V4AuAlSi2 (P-6m2)

V4AuAlSi2 was derived from V4AuAlC2 (P-6m2; itself a constructed crystal) by replacing C by Si.

The geometry is from r2SCAN (our DFT code, 500 eV cutoff) under symmetry constraints. Values from the hybrid HSE06 (our DFT code) and PBEsol (our DFT code) follow a separate relaxation.

Computing times, on virtual CPUs of a shared AMD EPYC server
Method | k-points | One run
r2SCAN (our DFT code) | 14×14×3 | 57 s on 1 CPU
PBEsol (our DFT code) | 14×14×3 | 39 s on 1 CPU
TPSS (VASP) | 14×14×3 | not given
OFR2 (VASP) | 14×14×3 | not given
HSE06 (our DFT code) | 11×11×3 | 55 s on 6 CPUs
RPA@r2SCAN (VASP) | n/a | not given
One run is the wall time to compute the 8-atom cell from scratch, at fixed geometry with those k-points, plus any analysis of its bands, orbitals and charges, which differs between methods. The RPA's time for a cell covers about twenty starts of its program, on the primitive cell and several k-meshes, which count as one run.

A machine-learned potential finds that this structure, once disturbed, distorts and gains at least 324 meV per atom. HSE06 tends to make a metal's bands too wide and its moments too large, so a GGA is often nearer to measurement. The density of states is a broadened average over interpolated bands, and can be 20% or more from the value at the Fermi level itself.

The crystal is hexagonal (P-6m2). Its primitive cell in extended XYZ format, in Å:
8
Lattice="3.2724 0 0 -1.6362 2.834 0 0 0 13.2233" pbc="T T T"
Si 1.636 0.945 3.351
Si 1.636 0.945 9.873
Al 0 1.889 6.612
V 0 0 4.734
V 0 0 8.49
V 0 1.889 1.938
V 0 1.889 11.286
Au 0 0 0

At 0 K, PBEsol finds no imaginary vibration at the zone centre. In r2SCAN it is unstable against its elements. The RPA's numerical error is about 5 meV per atom in a crystal with a clear gap and 15 in one without, or at times three times that, so it doesn't resolve smaller differences. In RPA@r2SCAN (VASP), at the r2SCAN geometry, this crystal's formation energy from the elements is 0.140 eV/atom.

Formation energy (eV/atom): r2SCAN gives 0.103, HSE06 gives 0.049, PBEsol gives 0.098
Volume per atom (Å³): r2SCAN gives 15.33, HSE06 gives 15.11, PBEsol gives 15.04
Bulk modulus (GPa): r2SCAN gives 135, HSE06 gives 142, PBEsol gives 138
Density of states at E_F (states/eV per atom): r2SCAN gives 0.71, HSE06 gives 0.36, PBEsol gives 0.78
Shear modulus (GPa): r2SCAN gives 34, HSE06 gives 51, PBEsol gives 42
Highest phonon at Γ (cm⁻¹): HSE06 gives 484, PBEsol gives 469

It has no band gap in r2SCAN, and the states at the Fermi level are mainly V d. It has none in HSE06 either. The machine-learned potential MACE-MPA-0 has no result, as it relaxes the crystal to another structure.